Relaxed structures from a DFT study of Cr on Ni's site at the 1/2⟨110⟩ edge dislocation in Ni (Fm-3m)

They can include metastable forms and reference structures, such as a clean host or a free molecule. Learned potentials proposed many of the starting structures, and made any amorphous part.

The defect in the dipole's cell (CrNi743, net moment 473.1 μB), relaxed in RPBE with the first 506 atoms held:
744
Lattice="39.1815 0 0 0.065 24.6281 2.177 0 0 8.7077" pbc="T T T"
Ni 5.108 1.244 0.644
Ni 7.734 1.296 0.631
Ni 10.379 1.299 0.629
Ni 13.014 1.258 0.639
Ni 28.683 6.847 0.636
Ni 23.668 6.92 0.636
Ni 26.174 6.865 0.636
Ni 31.193 6.863 0.636
Ni 33.701 6.915 0.635
Ni 21.172 7.009 0.636
Ni 36.202 7.001 0.634
Ni 18.698 7.128 0.649
Ni 38.684 7.111 0.64
Ni 18.248 1.038 0.679
Ni 39.068 1.021 0.682
Ni 2.495 1.144 0.663
Ni 15.633 1.165 0.658
Ni 1.95 7.242 0.672
Ni 16.267 7.271 0.694
Ni 4.35 7.377 0.751
Ni 13.881 7.39 0.792
Ni 6.726 7.414 0.866
Ni 9.112 7.386 0.933
Ni 11.504 7.396 0.901
Ni 17.029 3.124 1.344
Ni 3.725 3.226 1.322
Ni 14.4 3.247 1.309
Ni 6.372 3.305 1.284
Ni 9.052 3.316 1.261
Ni 11.738 3.307 1.273
Ni 22.227 2.881 1.39
Ni 35.106 2.874 1.392
Ni 19.637 2.994 1.37
Ni 37.691 2.981 1.375
Ni 1.107 3.103 1.352
Ni 24.971 8.947 1.364
Ni 27.45 8.913 1.356
Ni 29.931 8.911 1.356
Ni 32.411 8.943 1.363
Ni 22.498 9.021 1.375
Ni 34.887 9.013 1.372
Ni 20.04 9.131 1.393
Ni 37.35 9.117 1.386
Ni 0.614 9.246 1.412
Ni 17.6 9.268 1.424
Ni 3.046 9.382 1.454
Ni 15.171 9.404 1.471
Ni 5.475 9.473 1.51
Ni 12.743 9.474 1.529
Ni 0.458 15.472 1.48
Ni 17.768 15.489 1.479
Ni 2.919 15.581 1.495
Ni 15.308 15.595 1.495
Ni 5.393 15.655 1.505
Ni 7.874 15.692 1.512
Ni 10.355 15.694 1.513
Ni 12.835 15.663 1.506
Ni 7.901 9.487 1.557
Ni 10.321 9.48 1.565
Ni 7.706 5.32 1.839
Ni 10.4 5.315 1.826
Ni 4.979 5.29 1.928
Ni 13.115 5.297 1.888
Ni 18.449 5.08 2.047
Ni 2.304 5.186 2.016
Ni 15.824 5.208 1.991
Ni 26.131 4.813 2.101
Ni 28.675 4.793 2.104
Ni 31.219 4.811 2.102
Ni 23.583 4.872 2.093
Ni 33.765 4.868 2.095
Ni 21.026 4.964 2.076
Ni 36.318 4.956 2.081
Ni 38.884 5.065 2.058
Ni 21.322 11.14 2.126
Ni 36.073 11.129 2.122
Ni 38.519 11.255 2.146
Ni 6.521 23.87 2.143
Ni 9.123 23.899 2.14
Ni 11.729 23.88 2.143
Ni 18.88 11.273 2.152
Ni 1.777 11.389 2.175
Ni 16.441 11.41 2.183
Ni 4.22 11.498 2.208
Ni 13.998 11.509 2.219
Ni 6.668 11.551 2.242
Ni 1.602 17.592 2.234
Ni 16.632 17.608 2.233
Ni 4.101 17.68 2.233
Ni 6.608 17.737 2.232
Ni 11.627 17.743 2.233
Ni 14.134 17.693 2.233
Ni 9.118 17.758 2.233
Ni 19.539 23.582 2.188
Ni 37.903 23.568 2.189
Ni 1.325 23.69 2.171
Ni 16.931 23.709 2.169
Ni 3.924 23.797 2.155
Ni 14.329 23.814 2.152
Ni 9.111 11.559 2.261
Ni 11.552 11.55 2.251
Ni 1.19 1.083 2.85
Ni 16.941 1.103 2.846
Ni 3.801 1.199 2.83
Ni 14.324 1.217 2.825
Ni 6.419 1.277 2.813
Ni 9.055 1.302 2.806
Ni 11.7 1.285 2.81
Ni 29.938 6.85 2.813
Ni 24.92 6.888 2.813
Ni 27.428 6.852 2.813
Ni 32.447 6.885 2.813
Ni 22.418 6.961 2.812
Ni 34.953 6.954 2.812
Ni 19.931 7.065 2.817
Ni 37.446 7.053 2.812
Ni 0.732 7.174 2.829
Ni 17.476 7.196 2.843
Ni 19.554 0.973 2.865
Ni 37.765 0.959 2.868
Ni 3.156 7.313 2.882
Ni 15.07 7.342 2.914
Ni 20.15 13.279 2.883
Ni 37.253 13.266 2.881
Ni 0.512 13.399 2.909
Ni 17.709 13.417 2.911
Ni 2.961 13.516 2.931
Ni 15.26 13.531 2.935
Ni 5.305 19.762 2.947
Ni 7.85 19.805 2.942
Ni 10.393 19.809 2.942
Ni 12.938 19.773 2.947
Ni 5.539 7.412 2.986
Ni 12.693 7.405 3.028
Ni 5.42 13.593 2.951
Ni 7.882 13.627 2.967
Ni 10.342 13.628 2.97
Ni 12.802 13.6 2.956
Ni 0.195 19.583 2.977
Ni 18.051 19.599 2.978
Ni 2.755 19.685 2.958
Ni 15.489 19.701 2.958
Ni 7.917 7.398 3.088
Ni 10.31 7.385 3.107
Ni 7.709 3.316 3.446
Ni 10.396 3.313 3.439
Ni 38.988 3.041 3.541
Ni 18.335 3.058 3.535
Ni 2.413 3.166 3.515
Ni 15.718 3.189 3.505
Ni 5.044 3.275 3.48
Ni 13.074 3.287 3.467
Ni 26.21 8.926 3.536
Ni 28.69 8.908 3.532
Ni 31.171 8.923 3.536
Ni 23.733 8.979 3.546
Ni 33.65 8.973 3.544
Ni 20.934 2.935 3.558
Ni 36.397 2.925 3.561
Ni 21.267 9.072 3.56
Ni 36.121 9.061 3.555
Ni 18.818 9.197 3.583
Ni 38.576 9.179 3.574
Ni 1.832 9.315 3.608
Ni 16.385 9.34 3.623
Ni 18.992 15.424 3.644
Ni 38.416 15.409 3.645
Ni 3.975 21.765 3.647
Ni 6.55 21.832 3.638
Ni 11.697 21.841 3.638
Ni 14.274 21.78 3.647
Ni 9.123 21.859 3.636
Ni 4.26 9.437 3.658
Ni 13.957 9.45 3.677
Ni 6.689 9.487 3.714
Ni 9.111 9.482 3.743
Ni 11.531 9.481 3.729
Ni 1.686 15.53 3.666
Ni 16.54 15.546 3.665
Ni 4.155 15.623 3.677
Ni 14.072 15.634 3.678
Ni 6.633 15.678 3.686
Ni 9.115 15.697 3.69
Ni 11.595 15.683 3.687
Ni 1.394 21.666 3.663
Ni 16.857 21.684 3.663
Ni 9.055 5.318 4.001
Ni 11.751 5.312 4.023
Ni 6.346 5.315 4.052
Ni 14.48 5.262 4.12
Ni 19.742 5.019 4.241
Ni 37.598 5.008 4.248
Ni 0.997 5.125 4.218
Ni 17.145 5.144 4.201
Ni 3.63 5.245 4.156
Ni 24.858 4.838 4.275
Ni 27.404 4.798 4.28
Ni 29.947 4.797 4.28
Ni 32.491 4.835 4.277
Ni 22.306 4.915 4.263
Ni 35.04 4.909 4.266
Ni 22.548 11.086 4.291
Ni 34.847 11.077 4.288
Ni 20.1 11.204 4.315
Ni 37.297 11.19 4.31
Ni 0.557 11.322 4.337
Ni 17.661 11.343 4.344
Ni 2.625 23.747 4.339
Ni 5.222 23.839 4.325
Ni 15.63 23.765 4.337
Ni 7.821 23.89 4.318
Ni 10.426 23.895 4.318
Ni 13.029 23.852 4.323
Ni 2.998 11.449 4.368
Ni 5.444 11.532 4.402
Ni 12.774 11.536 4.413
Ni 15.22 11.467 4.377
Ni 7.89 11.559 4.431
Ni 10.331 11.557 4.436
Ni 0.359 17.538 4.409
Ni 2.849 17.64 4.411
Ni 17.874 17.554 4.407
Ni 5.354 17.713 4.409
Ni 12.881 17.723 4.41
Ni 15.385 17.654 4.41
Ni 7.863 17.752 4.409
Ni 10.373 17.755 4.41
Ni 18.234 23.647 4.355
Ni 39.206 23.63 4.357
Ni 18.248 1.038 5.032
Ni 39.068 1.021 5.036
Ni 2.495 1.144 5.017
Ni 5.109 1.244 4.998
Ni 15.633 1.165 5.012
Ni 7.734 1.296 4.985
Ni 10.379 1.299 4.983
Ni 13.014 1.258 4.993
Ni 28.683 6.847 4.99
Ni 23.668 6.92 4.989
Ni 26.174 6.865 4.99
Ni 31.193 6.863 4.99
Ni 33.701 6.915 4.989
Ni 21.172 7.009 4.99
Ni 36.202 7.001 4.988
Ni 18.698 7.128 5.003
Ni 38.684 7.111 4.994
Ni 1.95 7.242 5.026
Ni 16.267 7.271 5.048
Ni 4.35 7.376 5.105
Ni 13.881 7.39 5.146
Ni 18.93 13.349 5.075
Ni 38.473 13.333 5.073
Ni 1.735 13.461 5.097
Ni 16.486 13.479 5.1
Ni 4.189 13.56 5.118
Ni 6.651 13.615 5.137
Ni 9.112 13.63 5.148
Ni 11.572 13.618 5.142
Ni 14.032 13.571 5.123
Ni 1.477 19.636 5.143
Ni 4.031 19.727 5.128
Ni 14.212 19.741 5.128
Ni 16.768 19.653 5.144
Ni 6.578 19.788 5.12
Ni 9.122 19.812 5.119
Ni 11.665 19.796 5.121
Ni 6.726 7.414 5.22
Ni 9.112 7.386 5.287
Ni 11.504 7.395 5.255
Ni 6.372 3.305 5.638
Ni 9.051 3.316 5.615
Ni 11.738 3.307 5.626
Ni 22.227 2.881 5.744
Ni 35.106 2.874 5.746
Ni 19.637 2.994 5.724
Ni 37.691 2.981 5.728
Ni 1.107 3.103 5.706
Ni 17.029 3.124 5.698
Ni 3.725 3.226 5.675
Ni 14.4 3.247 5.663
Ni 24.971 8.947 5.717
Ni 27.45 8.913 5.71
Ni 29.931 8.911 5.71
Ni 32.411 8.943 5.716
Ni 22.498 9.021 5.729
Ni 34.887 9.013 5.726
Ni 20.04 9.131 5.746
Ni 37.35 9.117 5.739
Ni 0.614 9.246 5.765
Ni 17.6 9.268 5.778
Ni 3.046 9.382 5.808
Ni 15.171 9.404 5.825
Ni 0.458 15.472 5.834
Ni 17.768 15.489 5.833
Ni 2.919 15.581 5.849
Ni 15.308 15.595 5.849
Ni 0.1 21.609 5.85
Ni 18.153 21.625 5.85
Ni 2.686 21.719 5.832
Ni 15.564 21.736 5.831
Ni 5.263 21.803 5.819
Ni 12.985 21.815 5.818
Ni 7.837 21.851 5.813
Ni 10.41 21.855 5.814
Ni 5.475 9.473 5.864
Ni 7.901 9.487 5.911
Ni 10.321 9.48 5.919
Ni 12.743 9.474 5.883
Ni 5.393 15.655 5.858
Ni 7.874 15.692 5.866
Ni 10.355 15.694 5.867
Ni 12.835 15.663 5.86
Ni 7.706 5.32 6.193
Ni 10.4 5.315 6.18
Ni 13.115 5.297 6.241
Ni 15.824 5.208 6.345
Ni 4.98 5.29 6.282
Ni 23.583 4.872 6.447
Ni 33.765 4.868 6.449
Ni 21.026 4.964 6.43
Ni 36.318 4.956 6.435
Ni 18.449 5.08 6.401
Ni 38.884 5.065 6.412
Ni 2.304 5.186 6.37
Ni 26.131 4.813 6.455
Ni 28.675 4.793 6.458
Ni 31.219 4.811 6.456
Ni 21.322 11.14 6.479
Ni 36.073 11.129 6.476
Ni 18.88 11.273 6.506
Ni 38.519 11.255 6.5
Ni 1.777 11.389 6.529
Ni 16.441 11.41 6.537
Ni 19.539 23.582 6.542
Ni 37.903 23.568 6.542
Ni 1.325 23.69 6.525
Ni 16.931 23.709 6.523
Ni 3.924 23.797 6.508
Ni 14.329 23.814 6.506
Ni 6.521 23.87 6.497
Ni 9.123 23.899 6.494
Ni 11.729 23.88 6.496
Ni 4.22 11.498 6.562
Ni 13.998 11.509 6.572
Ni 6.668 11.551 6.596
Ni 9.111 11.559 6.614
Ni 11.552 11.55 6.605
Ni 1.602 17.592 6.588
Ni 16.632 17.608 6.587
Ni 4.101 17.68 6.587
Ni 6.608 17.737 6.586
Ni 11.627 17.743 6.587
Ni 14.134 17.693 6.587
Ni 9.118 17.758 6.587
Ni 19.554 0.973 7.219
Ni 37.765 0.959 7.222
Ni 1.19 1.083 7.204
Ni 16.941 1.103 7.2
Ni 3.801 1.199 7.184
Ni 14.324 1.217 7.179
Ni 6.419 1.277 7.167
Ni 9.056 1.302 7.16
Ni 11.699 1.285 7.164
Ni 29.938 6.85 7.167
Ni 24.92 6.888 7.167
Ni 27.428 6.852 7.167
Ni 32.447 6.885 7.167
Ni 22.418 6.961 7.166
Ni 34.953 6.954 7.166
Ni 19.931 7.065 7.171
Ni 37.446 7.053 7.167
Ni 0.732 7.174 7.183
Ni 17.476 7.196 7.197
Ni 3.156 7.313 7.236
Ni 20.15 13.279 7.237
Ni 37.253 13.266 7.235
Ni 15.07 7.342 7.268
Ni 5.539 7.412 7.34
Ni 0.512 13.399 7.263
Ni 17.709 13.417 7.265
Ni 2.961 13.516 7.285
Ni 15.26 13.531 7.289
Ni 5.42 13.593 7.305
Ni 7.882 13.627 7.321
Ni 10.342 13.628 7.324
Ni 12.802 13.6 7.31
Ni 0.195 19.583 7.331
Ni 18.051 19.599 7.332
Ni 2.755 19.685 7.312
Ni 15.489 19.701 7.312
Ni 5.305 19.762 7.3
Ni 7.85 19.805 7.296
Ni 10.393 19.809 7.296
Ni 12.938 19.773 7.301
Ni 7.917 7.398 7.442
Ni 12.694 7.405 7.382
Ni 10.31 7.385 7.461
Ni 5.044 3.275 7.834
Ni 7.709 3.316 7.8
Ni 10.396 3.314 7.793
Ni 13.074 3.287 7.821
Ni 20.934 2.935 7.912
Ni 36.397 2.925 7.915
Ni 38.988 3.041 7.895
Ni 18.335 3.058 7.889
Ni 2.413 3.167 7.869
Ni 15.718 3.19 7.859
Ni 26.21 8.926 7.89
Ni 28.69 8.908 7.886
Ni 31.171 8.923 7.89
Ni 23.733 8.979 7.9
Ni 33.65 8.973 7.898
Ni 21.267 9.072 7.914
Ni 36.121 9.061 7.909
Ni 18.818 9.197 7.937
Ni 38.576 9.179 7.928
Ni 1.832 9.315 7.962
Ni 16.385 9.34 7.977
Ni 4.26 9.437 8.012
Ni 13.957 9.45 8.031
Ni 18.992 15.424 7.998
Ni 38.416 15.409 7.999
Ni 1.686 15.53 8.02
Ni 16.54 15.546 8.019
Ni 4.155 15.623 8.031
Ni 14.072 15.634 8.032
Ni 6.633 15.678 8.04
Ni 9.115 15.697 8.045
Ni 11.595 15.683 8.042
Ni 1.394 21.666 8.017
Ni 16.857 21.684 8.016
Ni 3.975 21.765 8.001
Ni 6.55 21.832 7.992
Ni 11.697 21.841 7.992
Ni 14.274 21.78 8.001
Ni 9.123 21.859 7.99
Ni 6.689 9.487 8.068
Ni 9.111 9.482 8.098
Ni 11.531 9.481 8.083
Ni 6.346 5.315 8.406
Ni 9.054 5.318 8.355
Ni 11.751 5.312 8.377
Ni 3.63 5.245 8.51
Ni 14.48 5.262 8.474
Ni 24.858 4.838 8.629
Ni 27.404 4.798 8.634
Ni 29.947 4.797 8.635
Ni 32.491 4.835 8.631
Ni 22.306 4.915 8.617
Ni 35.04 4.909 8.62
Ni 19.742 5.019 8.595
Ni 37.598 5.008 8.602
Ni 0.997 5.125 8.572
Ni 17.145 5.144 8.556
Ni 22.548 11.086 8.645
Ni 34.847 11.077 8.642
Ni 20.1 11.204 8.669
Ni 37.297 11.19 8.664
Ni 0.557 11.322 8.691
Ni 17.661 11.343 8.698
Ni 2.998 11.449 8.722
Ni 15.22 11.467 8.731
Ni 18.234 23.647 8.709
Ni 39.206 23.63 8.711
Ni 2.625 23.747 8.694
Ni 5.222 23.839 8.679
Ni 15.63 23.765 8.691
Ni 7.821 23.89 8.672
Ni 10.426 23.895 8.672
Ni 13.029 23.852 8.677
Ni 5.444 11.532 8.757
Ni 12.774 11.536 8.767
Ni 7.89 11.559 8.785
Ni 10.331 11.557 8.79
Ni 0.359 17.538 8.763
Ni 2.85 17.64 8.765
Ni 17.874 17.554 8.761
Ni 5.354 17.713 8.763
Ni 12.881 17.723 8.764
Ni 15.385 17.654 8.764
Ni 7.863 17.752 8.763
Ni 10.373 17.755 8.764
Ni 18.93 13.349 9.429
Ni 38.473 13.333 9.427
Ni 1.735 13.461 9.452
Ni 16.486 13.479 9.454
Ni 4.189 13.56 9.472
Ni 6.651 13.615 9.491
Ni 9.112 13.63 9.502
Ni 11.572 13.618 9.496
Ni 14.032 13.571 9.477
Ni 1.477 19.636 9.497
Ni 4.031 19.727 9.482
Ni 14.212 19.741 9.482
Ni 16.768 19.653 9.498
Ni 6.578 19.788 9.475
Ni 9.121 19.812 9.473
Ni 11.665 19.796 9.475
Ni 0.1 21.609 10.204
Ni 18.153 21.625 10.204
Ni 2.686 21.719 10.186
Ni 15.564 21.736 10.185
Ni 5.263 21.803 10.173
Ni 12.985 21.815 10.173
Ni 7.837 21.851 10.168
Ni 10.41 21.855 10.168
Ni 26.06 0.73 0.724
Ni 28.664 0.706 0.726
Ni 31.268 0.728 0.724
Ni 23.46 0.802 0.714
Ni 33.865 0.796 0.714
Ni 20.857 0.911 0.697
Ni 36.464 0.9 0.699
Ni 25.067 15.134 1.348
Ni 24.807 2.797 1.402
Ni 27.382 2.752 1.408
Ni 29.955 2.751 1.408
Ni 32.529 2.794 1.403
Ni 32.336 15.126 1.352
Ni 22.64 15.216 1.405
Ni 34.765 15.208 1.409
Ni 37.195 15.343 1.452
Ni 20.211 15.355 1.451
Ni 28.703 17.222 1.923
Ni 26.316 17.203 1.982
Ni 31.088 17.192 1.992
Ni 23.775 11.042 2.103
Ni 26.234 10.989 2.083
Ni 28.695 10.973 2.075
Ni 31.156 10.985 2.083
Ni 33.618 11.035 2.102
Ni 23.94 17.223 2.095
Ni 33.465 17.217 2.106
Ni 35.861 17.346 2.19
Ni 21.548 17.354 2.184
Ni 19.109 17.493 2.223
Ni 38.304 17.478 2.226
Ni 27.403 23.309 2.235
Ni 30.049 23.307 2.235
Ni 32.677 23.35 2.224
Ni 24.772 23.355 2.225
Ni 35.293 23.447 2.207
Ni 22.153 23.456 2.208
Ni 27.478 13.046 2.789
Ni 29.919 13.043 2.79
Ni 25.033 13.072 2.814
Ni 32.365 13.065 2.816
Ni 27.361 0.712 2.902
Ni 29.967 0.711 2.902
Ni 24.757 0.764 2.898
Ni 32.57 0.76 2.899
Ni 35.164 0.845 2.884
Ni 22.159 0.853 2.883
Ni 34.812 13.142 2.85
Ni 22.588 13.151 2.85
Ni 20.636 19.477 3.013
Ni 36.796 19.465 3.009
Ni 34.16 19.347 3.074
Ni 23.28 19.354 3.083
Ni 26.017 19.293 3.189
Cr 28.72 19.28 3.222
Ni 31.426 19.285 3.182
Ni 26.28 15.12 3.499
Ni 28.701 15.117 3.48
Ni 31.123 15.113 3.502
Ni 28.669 2.745 3.586
Ni 23.517 2.835 3.574
Ni 26.095 2.769 3.583
Ni 31.242 2.767 3.584
Ni 33.817 2.83 3.576
Ni 23.853 15.163 3.554
Ni 33.551 15.156 3.558
Ni 21.426 15.283 3.607
Ni 35.979 15.274 3.609
Ni 24.702 21.326 3.747
Ni 32.742 21.32 3.744
Ni 22.064 21.432 3.713
Ni 35.375 21.424 3.711
Ni 37.984 21.549 3.684
Ni 19.452 21.563 3.685
Ni 27.377 21.292 3.779
Ni 30.07 21.288 3.779
Ni 27.503 17.212 4.126
Ni 29.902 17.205 4.132
Ni 25.124 17.196 4.213
Ni 32.28 17.186 4.224
Ni 25.004 11.01 4.269
Ni 27.465 10.978 4.254
Ni 29.925 10.976 4.254
Ni 32.387 11.005 4.269
Ni 22.747 17.28 4.324
Ni 34.659 17.275 4.332
Ni 20.334 17.426 4.386
Ni 37.077 17.414 4.389
Ni 26.077 23.332 4.411
Ni 28.726 23.305 4.414
Ni 31.373 23.328 4.411
Ni 23.461 23.4 4.394
Ni 33.986 23.394 4.393
Ni 20.845 23.518 4.374
Ni 36.599 23.507 4.375
Ni 28.699 13.043 4.963
Ni 31.142 13.05 4.977
Ni 23.811 13.104 5.01
Ni 26.257 13.055 4.976
Ni 33.589 13.096 5.01
Ni 21.368 13.211 5.044
Ni 36.033 13.201 5.043
Ni 26.06 0.73 5.078
Ni 28.664 0.706 5.078
Ni 31.267 0.727 5.078
Ni 23.458 0.803 5.069
Ni 33.866 0.797 5.069
Ni 20.857 0.911 5.051
Ni 36.464 0.9 5.053
Ni 21.953 19.413 5.22
Ni 35.483 19.404 5.213
Ni 19.34 19.54 5.17
Ni 38.09 19.525 5.168
Ni 24.642 19.314 5.312
Ni 32.803 19.307 5.302
Ni 27.363 19.29 5.396
Ni 30.079 19.285 5.395
Ni 25.068 15.133 5.702
Ni 27.492 15.118 5.663
Ni 29.91 15.114 5.666
Ni 32.336 15.125 5.706
Ni 24.807 2.797 5.756
Ni 27.382 2.752 5.762
Ni 29.955 2.751 5.762
Ni 32.529 2.793 5.758
Ni 22.64 15.216 5.759
Ni 34.765 15.208 5.762
Ni 37.195 15.342 5.806
Ni 20.211 15.355 5.805
Ni 26.03 21.302 5.944
Ni 31.416 21.297 5.942
Ni 23.38 21.373 5.907
Ni 34.062 21.367 5.904
Ni 20.756 21.497 5.875
Ni 36.682 21.486 5.873
Ni 28.724 21.286 5.956
Ni 26.313 17.202 6.336
Ni 28.703 17.218 6.284
Ni 31.091 17.192 6.346
Ni 26.234 10.989 6.437
Ni 28.695 10.973 6.429
Ni 31.156 10.985 6.437
Ni 23.939 17.223 6.449
Ni 23.775 11.042 6.457
Ni 33.618 11.035 6.455
Ni 33.466 17.217 6.459
Ni 35.861 17.346 6.544
Ni 21.547 17.354 6.538
Ni 19.109 17.493 6.577
Ni 38.304 17.478 6.579
Ni 27.402 23.306 6.587
Ni 30.05 23.304 6.587
Ni 24.769 23.357 6.581
Ni 32.68 23.352 6.58
Ni 35.293 23.448 6.561
Ni 22.152 23.456 6.561
Ni 27.478 13.046 7.143
Ni 29.919 13.043 7.144
Ni 35.164 0.845 7.238
Ni 22.159 0.853 7.237
Ni 25.034 13.073 7.168
Ni 32.365 13.066 7.17
Ni 34.812 13.142 7.204
Ni 22.589 13.151 7.204
Ni 27.362 0.711 7.256
Ni 29.966 0.71 7.257
Ni 24.76 0.76 7.251
Ni 32.567 0.756 7.251
Ni 34.152 19.348 7.43
Ni 23.29 19.356 7.44
Ni 20.639 19.477 7.367
Ni 36.793 19.465 7.363
Ni 25.997 19.293 7.541
Ni 31.448 19.286 7.533
Ni 28.721 19.285 7.572
Ni 28.701 15.12 7.835
Ni 28.669 2.745 7.939
Ni 23.518 2.835 7.928
Ni 26.095 2.769 7.937
Ni 31.242 2.767 7.938
Ni 33.816 2.83 7.93
Ni 26.281 15.121 7.854
Ni 31.122 15.114 7.857
Ni 23.854 15.164 7.908
Ni 33.551 15.156 7.912
Ni 21.426 15.283 7.961
Ni 35.979 15.274 7.963
Ni 37.984 21.549 8.038
Ni 19.452 21.563 8.038
Ni 24.702 21.328 8.104
Ni 27.378 21.288 8.127
Ni 30.07 21.285 8.126
Ni 32.742 21.322 8.101
Ni 22.065 21.432 8.067
Ni 35.375 21.424 8.064
Ni 27.505 17.213 8.469
Ni 29.9 17.206 8.474
Ni 25.004 11.01 8.623
Ni 27.465 10.978 8.608
Ni 29.925 10.975 8.608
Ni 32.387 11.005 8.623
Ni 25.126 17.198 8.568
Ni 32.277 17.188 8.579
Ni 22.748 17.281 8.677
Ni 34.658 17.275 8.685
Ni 20.334 17.426 8.74
Ni 37.077 17.414 8.743
Ni 23.46 23.401 8.749
Ni 33.987 23.394 8.748
Ni 20.845 23.518 8.728
Ni 36.599 23.507 8.728
Ni 26.085 23.324 8.763
Ni 28.726 23.304 8.761
Ni 31.365 23.32 8.762
Ni 28.699 13.044 9.317
Ni 31.142 13.049 9.331
Ni 26.256 13.054 9.33
Ni 23.81 13.104 9.363
Ni 33.589 13.097 9.364
Ni 21.368 13.211 9.398
Ni 36.033 13.201 9.397
Ni 19.34 19.54 9.524
Ni 38.09 19.525 9.521
Ni 21.953 19.413 9.573
Ni 35.484 19.404 9.566
Ni 24.644 19.314 9.673
Ni 27.373 19.287 9.735
Ni 30.071 19.282 9.732
Ni 32.801 19.306 9.662
Ni 27.49 15.118 10.015
Ni 29.912 15.114 10.017
Ni 20.756 21.497 10.228
Ni 36.682 21.486 10.227
Ni 26.04 21.297 10.296
Ni 28.724 21.287 10.31
Ni 31.407 21.292 10.293
Ni 23.38 21.372 10.261
Ni 34.062 21.366 10.258
